Relaxed structures: ScCu6O8

One point defect at a time was put into ScCu6O8: O vacancy; Cu vacancy; Sc interstitial. The perfect cell has 30 atoms. Its lattice was held, and the atoms relaxed.

ScCu6O8 (Fm-3m), relaxed in r2SCAN:
{"group": "Fm-3m", "cell": {"a": 9.081}, "sites": [["Cu", "24d", 0, 0.25, 0.25], ["O", "32f", 0.1411, 0.1411, 0.1411], ["Sc", "4a", 0, 0, 0]]}

ScCu6O8 (Fm-3m), relaxed in PBEsol:
{"group": "Fm-3m", "cell": {"a": 9.062}, "sites": [["Cu", "24d", 0, 0.25, 0.25], ["O", "32f", 0.1407, 0.1407, 0.1407], ["Sc", "4a", 0, 0, 0]]}

A neutral O vacancy in ScCu6O8 (Fm-3m), 30-atom cell, relaxed in r2SCAN:
29
Lattice="4.5405 0 4.5405 4.5405 0 -4.5405 0 9.0811 0" pbc="T T T"
O 3.459 1.26 -3.248
Cu 2.283 4.558 -2.258
Cu 4.525 6.866 -2.3
Cu 2.311 0.049 -2.229
Cu 4.656 2.257 -2.246
O 3.266 3.328 -1.275
O 5.779 5.81 -1.328
O 3.24 5.878 -1.301
O 5.876 3.22 -1.24
O 1.292 1.26 -1.081
Sc 4.52 4.524 -0.021
Cu 6.776 6.775 -0.027
Cu 2.24 6.866 -0.015
Cu 2.295 2.257 0.115
Cu 6.89 2.263 0.051
O 3.212 5.81 1.238
O 7.721 7.794 1.25
O 1.224 7.973 1.224
O 3.3 3.22 1.335
O 5.868 3.225 1.327
O 5.802 5.786 1.261
Cu 2.205 0.112 2.205
Cu 4.513 6.775 2.236
Cu 4.592 2.263 2.35
Cu 2.272 4.523 2.272
O 3.226 1.262 3.226
O 3.226 7.723 3.226
O 5.79 7.794 3.18
Sc 4.419 8.968 4.419

A neutral O vacancy in ScCu6O8 (Fm-3m), 30-atom cell, relaxed in PBEsol:
29
Lattice="4.5308 0 4.5308 4.5308 0 -4.5308 0 9.0616 0" pbc="T T T"
O 3.449 1.255 -3.245
Cu 2.278 4.545 -2.252
Cu 4.52 6.852 -2.29
Cu 2.308 0.051 -2.222
Cu 4.645 2.249 -2.249
O 3.261 3.312 -1.27
O 5.765 5.794 -1.318
O 3.24 5.858 -1.291
O 5.855 3.213 -1.242
O 1.285 1.255 -1.082
Cu 6.87 2.257 0.05
Sc 4.51 4.512 -0.021
Cu 6.765 6.762 -0.024
Cu 2.24 6.852 -0.011
Cu 2.282 2.249 0.114
O 3.213 5.794 1.235
O 1.223 7.956 1.223
O 3.289 3.213 1.324
O 5.846 3.225 1.315
O 5.789 5.773 1.258
O 7.713 7.783 1.251
Cu 2.198 0.116 2.198
Cu 4.507 6.762 2.234
Cu 4.58 2.257 2.34
Cu 2.265 4.513 2.265
O 3.218 1.26 3.218
O 3.22 7.717 3.22
O 5.781 7.783 3.183
Sc 4.41 8.95 4.41

A neutral Cu vacancy in ScCu6O8 (Fm-3m), 30-atom cell, relaxed in r2SCAN:
{"group": "C2/m", "cell": {"a": 9.081, "b": 9.081, "c": 9.081, "beta": 90.0}, "sites": [["Cu", "2b", 0, 0.5, 0], ["Cu", "2c", 0, 0, 0.5], ["Cu", "2d", 0, 0.5, 0.5], ["Cu", "4e", 0.25, 0.25, 0], ["Cu", "4f", 0.25, 0.25, 0.5], ["Cu", "8j", 0.0042, 0.2552, 0.2514], ["O", "8j", 0.1062, 0.3591, 0.8929], ["O", "8j", 0.1064, 0.1416, 0.394], ["O", "8j", 0.1099, 0.3594, 0.6099], ["O", "8j", 0.1207, 0.156, 0.1211], ["Sc", "4i", 0.2397, 0, 0.241]]}

A neutral Cu vacancy in ScCu6O8 (Fm-3m), 30-atom cell, relaxed in PBEsol:
{"group": "C2/m", "cell": {"a": 9.062, "b": 9.062, "c": 9.062, "beta": 90.0}, "sites": [["Cu", "2b", 0, 0.5, 0], ["Cu", "2c", 0, 0, 0.5], ["Cu", "2d", 0, 0.5, 0.5], ["Cu", "4e", 0.25, 0.25, 0], ["Cu", "4f", 0.25, 0.25, 0.5], ["Cu", "8j", 0.0044, 0.2555, 0.2516], ["O", "8j", 0.1068, 0.3595, 0.8921], ["O", "8j", 0.1071, 0.1413, 0.3935], ["O", "8j", 0.1104, 0.3601, 0.6102], ["O", "8j", 0.1204, 0.1551, 0.1209], ["Sc", "4i", 0.2395, 0, 0.2408]]}

A neutral Sc interstitial in ScCu6O8 (Fm-3m), 30-atom cell, relaxed in r2SCAN:
31
Lattice="4.5405 0 4.5405 4.5405 0 -4.5405 0 9.0811 0" pbc="T T T"
O 5.736 1.288 -3.334
O 5.737 7.798 -3.333
Cu 4.439 2.282 -2.372
Cu 4.44 6.807 -2.366
Cu 6.729 0.003 -2.344
Sc 7.02 4.542 -2.056
O 7.717 1.28 -1.353
O 3.141 3.271 -1.394
O 3.141 5.815 -1.392
O 7.717 7.804 -1.352
O 5.68 3.217 -1.31
O 5.682 5.871 -1.307
Sc 9.003 0.002 -0.07
Cu 2.151 2.291 -0.093
Cu 6.759 2.282 -0.05
Sc 4.425 4.542 -0.106
Cu 2.156 6.799 -0.091
Cu 6.753 6.81 -0.049
O 3.217 3.221 1.145
O 3.22 5.869 1.147
O 7.72 1.265 1.216
O 5.757 3.267 1.217
O 5.756 5.822 1.219
O 7.722 7.817 1.216
Cu 6.733 0.001 2.203
Cu 4.481 2.303 2.245
Cu 6.704 4.544 2.193
Cu 4.481 6.793 2.236
O 5.749 1.264 3.189
O 5.748 7.818 3.19
Cu 4.557 4.448 4.226

A neutral Sc interstitial in ScCu6O8 (Fm-3m), 30-atom cell, relaxed in PBEsol:
31
Lattice="4.5308 0 4.5308 4.5308 0 -4.5308 0 9.0616 0" pbc="T T T"
O 5.72 1.279 -3.328
O 5.719 7.784 -3.329
Cu 4.43 2.286 -2.373
Cu 4.429 6.785 -2.366
Cu 6.714 0.001 -2.339
Sc 7.004 4.534 -2.05
O 3.137 3.265 -1.386
O 3.137 5.8 -1.384
O 7.703 1.272 -1.346
O 5.665 3.215 -1.306
O 5.666 5.854 -1.302
O 7.704 7.791 -1.344
Sc 8.984 0.002 -0.07
Cu 2.132 2.3 -0.09
Cu 6.752 2.288 -0.053
Sc 4.413 4.532 -0.104
Cu 2.139 6.772 -0.089
Cu 6.744 6.786 -0.05
O 3.208 3.219 1.142
O 3.211 5.851 1.144
O 7.707 1.261 1.208
O 5.738 3.263 1.208
O 5.737 5.804 1.211
O 7.708 7.804 1.209
Cu 6.719 0.002 2.2
Cu 6.678 4.533 2.199
Cu 4.469 6.76 2.249
Cu 4.468 2.317 2.258
O 5.731 1.258 3.187
O 5.731 7.805 3.187
Cu 4.608 4.439 4.173
